Relaxed point defects in PaVO5 (P21/c)

Each is one defect in a periodic cell, named by the atoms that it adds and removes. Nearby atoms may have rearranged, and its site needn't be the most stable one. Unless it was free, the lattice is the bulk crystal's, which may come from another functional.

One O vacancy (O79Pa16V16, net moment 2 μB), relaxed in r2SCAN:
111
Lattice="8.3662 -8.5973 -0.0302 -8.3662 -8.5973 0.0302 -24.8764 0 -10.4855" pbc="T T T"
O -24.853 -9.851 -10.358
O -20.712 -9.815 -10.381
O -24.902 -1.261 -10.389
O -29.106 -9.956 -10.334
O -22.692 -14.226 -10.082
O -27.123 -5.66 -10.075
V -20.092 -5.618 -10.058
O -18.507 -5.648 -10.095
V -24.323 -14.23 -10.046
V -29.043 -5.649 -10.026
V -25.48 -5.57 -10.034
O -20.619 -3.892 -9.358
O -24.765 -12.458 -9.341
O -20.701 -12.365 -9.324
O -25.012 -3.836 -9.313
Pa -12.332 -8.553 -8.608
O -26.984 -8.502 -8.594
O -18.605 -8.483 -8.612
Pa -16.511 -8.52 -8.592
O -14.431 -8.549 -8.622
Pa -24.875 -8.436 -8.567
O -22.774 -8.383 -8.59
Pa -20.694 -8.457 -8.543
O -16.33 -6.155 -8.354
O -20.729 -14.753 -8.325
O -20.531 -6.152 -8.321
O -24.982 -6.148 -8.288
O -16.646 -10.459 -7.396
O -12.481 -10.486 -7.416
O -20.848 -10.422 -7.374
O -16.646 -1.85 -7.415
O -14.415 -12.841 -7.188
Pa -16.512 -4.159 -7.158
O -18.625 -12.779 -7.092
Pa -16.522 -12.787 -7.146
Pa -20.703 -12.728 -7.137
Pa -20.696 -4.188 -7.123
O -18.606 -4.184 -7.125
O -14.426 -4.147 -7.107
O -12.419 -8.163 -6.396
O -16.601 -8.148 -6.375
O -8.221 -8.141 -6.402
O -20.785 -8.132 -6.325
V -12.866 -9.917 -5.66
O -10.263 -9.916 -5.694
V -8.679 -9.907 -5.706
V -12.865 -1.302 -5.65
O -18.623 -9.917 -5.633
V -17.04 -9.913 -5.641
O -14.449 -9.926 -5.646
O -14.448 -1.311 -5.631
O -16.537 -5.563 -5.353
O -12.354 -5.565 -5.368
O -8.162 -5.566 -5.365
O -12.351 -14.164 -5.335
O -16.631 -11.596 -5.097
O -12.452 -11.595 -5.117
O -8.266 -11.588 -5.148
O -12.447 -2.987 -5.115
O -10.357 -7.237 -4.852
V -11.93 -15.838 -4.772
O -10.347 -15.832 -4.803
V -16.121 -7.242 -4.805
O -14.537 -7.237 -4.822
V -11.939 -7.243 -4.835
V -7.748 -7.247 -4.816
O -6.165 -7.241 -4.824
O -16.562 -9.007 -4.077
O -12.381 -9.013 -4.106
O -8.206 -9.011 -4.122
O -3.999 -9.022 -4.107
O -10.392 -12.963 -3.35
O -6.184 -13.001 -3.358
O -6.186 -4.375 -3.379
Pa -8.285 -12.977 -3.328
Pa -4.101 -13.003 -3.343
O -10.376 -4.381 -3.325
Pa -8.28 -4.389 -3.313
Pa -4.103 -4.374 -3.33
O -8.144 -15.297 -3.084
O -12.32 -6.707 -3.075
O -8.142 -6.709 -3.072
O -3.954 -6.716 -3.062
O -8.384 -11.006 -2.185
O -0.024 -11.011 -2.175
O -4.24 -2.383 -2.16
O -4.283 -11.061 -2.145
Pa -12.461 -8.665 -1.889
O -10.375 -8.657 -1.855
Pa -8.277 -8.715 -1.907
O -6.186 -8.716 -1.893
Pa -4.099 -8.726 -1.895
O -2.001 -8.692 -1.867
Pa 0.087 -8.639 -1.907
O 2.188 -8.63 -1.888
O -0.085 -4.744 -1.162
O -4.185 -13.364 -1.099
O 0.071 -13.323 -1.123
O -4.262 -4.695 -1.112
V -0.481 -2.976 -0.461
O -2.067 -2.907 -0.497
V -4.668 -11.614 -0.406
O -1.959 -11.55 -0.395
V -0.377 -11.53 -0.425
O 2.157 -11.484 -0.42
V 3.742 -11.49 -0.425
O 2.113 -3.07 -0.37
O 0.152 -15.876 -0.125
O -4.182 -7.421 -0.085
O 0.001 -7.266 -0.105
O 4.252 -7.248 -0.116
